Relaxed surfaces of Hg5Ti6Re2Os3 (P4/mmm)

Miller indices refer to the conventional cell with roughly a = 3.1 Å, c = 29.2 Å. A slab's termination, or an adsorbate's site, needn't be the most stable one. Unless it was free, the lattice is the bulk crystal's, which may come from another functional.

A (104) slab (20 Hg, 12 Os, 8 Re and 24 Ti atoms), relaxed in r2SCAN+rVV10 with the first 24 atoms held:
64
Lattice="3.0838 0 0 0 31.7333 0 0 0 25.6966" pbc="T T F"
Ti 1.542 9.059 10.647
Os 0 13.893 11.013
Ti 1.542 2.236 11.115
Ti 1.542 18.709 11.371
Os 0 7.052 11.474
Hg 0 31.451 11.727
Ti 1.542 11.886 11.84
Re 0 16.77 12.227
Hg 1.542 28.59 12.193
Ti 1.542 5.033 12.295
Os 0 9.873 12.664
Hg 0 25.74 12.664
Ti 1.542 14.713 13.033
Re 0 2.976 13.101
Hg 1.542 22.889 13.135
Ti 1.542 7.86 13.488
Hg 0 20.028 13.601
Os 0 12.694 13.854
Ti 1.542 1.037 13.957
Ti 1.542 17.51 14.213
Os 0 5.853 14.315
Hg 0 30.252 14.568
Ti 1.542 10.687 14.681
Re 0 15.571 15.068
Hg 0 21.86 7.305
Ti 1.542 16.92 7.416
Hg 1.542 24.553 7.402
Re 0 5.49 7.62
Ti 1.542 10.068 7.89
Ti 1.542 3.617 8.141
Os 0 15.167 8.283
Hg 0 1.158 8.556
Os 0 8.304 8.664
Ti 1.542 19.834 8.669
Ti 1.542 13.107 8.957
Hg 1.542 30.229 9.103
Re 0 17.951 9.322
Ti 1.542 6.251 9.493
Hg 0 27.332 9.491
Os 0 11.086 9.774
Ti 1.542 15.891 10.232
Re 0 4.18 10.264
Hg 1.542 24.311 10.343
Hg 0 21.349 10.651
Ti 1.542 3.896 15.127
Hg 1.542 27.079 15.115
Os 0 8.688 15.465
Hg 0 23.896 15.596
Ti 1.542 13.475 15.838
Re 0 1.861 16.021
Ti 1.542 6.697 16.347
Hg 1.542 21.144 16.297
Os 0 11.455 16.634
Ti 1.542 0.004 16.682
Hg 0 18.528 16.786
Os 0 4.636 17.144
Ti 1.542 16.095 17.209
Ti 1.542 9.512 17.507
Re 0 14.227 17.712
Ti 1.542 2.901 17.946
Hg 0 29.668 17.89
Os 0 7.542 18.087
Hg 1.542 27.132 18.158
Hg 0 24.477 18.483
